Relaxed crystal structures

MnFe4Ga3 (I4/mmm), relaxed in r2SCAN:
{"group": "I4/mmm", "cell": {"a": 5.207, "c": 7.614}, "sites": [["Fe", "8f", 0.25, 0.25, 0.25], ["Mn", "2a", 0, 0, 0], ["Ga", "2b", 0, 0, 0.5], ["Ga", "4c", 0, 0.5, 0]]}

FeZnGa (P-3m1), relaxed in r2SCAN:
{"group": "P-3m1", "cell": {"a": 4.209, "c": 5.257}, "sites": [["Fe", "1a", 0, 0, 0], ["Fe", "1b", 0, 0, 0.5], ["Ga", "2d", "1/3", "2/3", 0.2165], ["Zn", "2d", "1/3", "2/3", 0.7136]]}

FeGaAl (Cm), relaxed in r2SCAN:
{"group": "Cm", "cell": {"a": 8.559, "b": 3.416, "c": 5.732, "beta": 109.23}, "sites": [["Fe", "2a", 0, 0, 0], ["Fe", "2a", 0.0048, 0, 0.5098], ["Ga", "2a", 0.3442, 0, 0.1817], ["Ga", "2a", 0.6608, 0, 0.833], ["Al", "2a", 0.3428, 0, 0.6745], ["Al", "2a", 0.6613, 0, 0.3332]]}

FeZnGa (C2/m), relaxed in r2SCAN:
{"group": "C2/m", "cell": {"a": 8.214, "b": 3.786, "c": 5.307, "beta": 100.15}, "sites": [["Fe", "2a", 0, 0, 0], ["Fe", "2c", 0, 0, 0.5], ["Zn", "4i", 0.3328, 0, 0.19], ["Ga", "4i", 0.3459, 0, 0.6973]]}

FeCuGa (Cmcm), relaxed in r2SCAN:
{"group": "Cmcm", "cell": {"a": 4.216, "b": 7.016, "c": 5.141}, "sites": [["Fe", "4a", 0, 0, 0], ["Cu", "4c", 0, 0.331, 0.25], ["Ga", "4c", 0, 0.6699, 0.25]]}

Fe2Ga4Al (P4/mbm), relaxed in r2SCAN:
{"group": "P4/mbm", "cell": {"a": 8.729, "c": 2.661}, "sites": [["Fe", "4h", 0.1774, 0.6774, 0.5], ["Al", "2d", 0, 0.5, 0], ["Ga", "8i", 0.0619, 0.2046, 0]]}
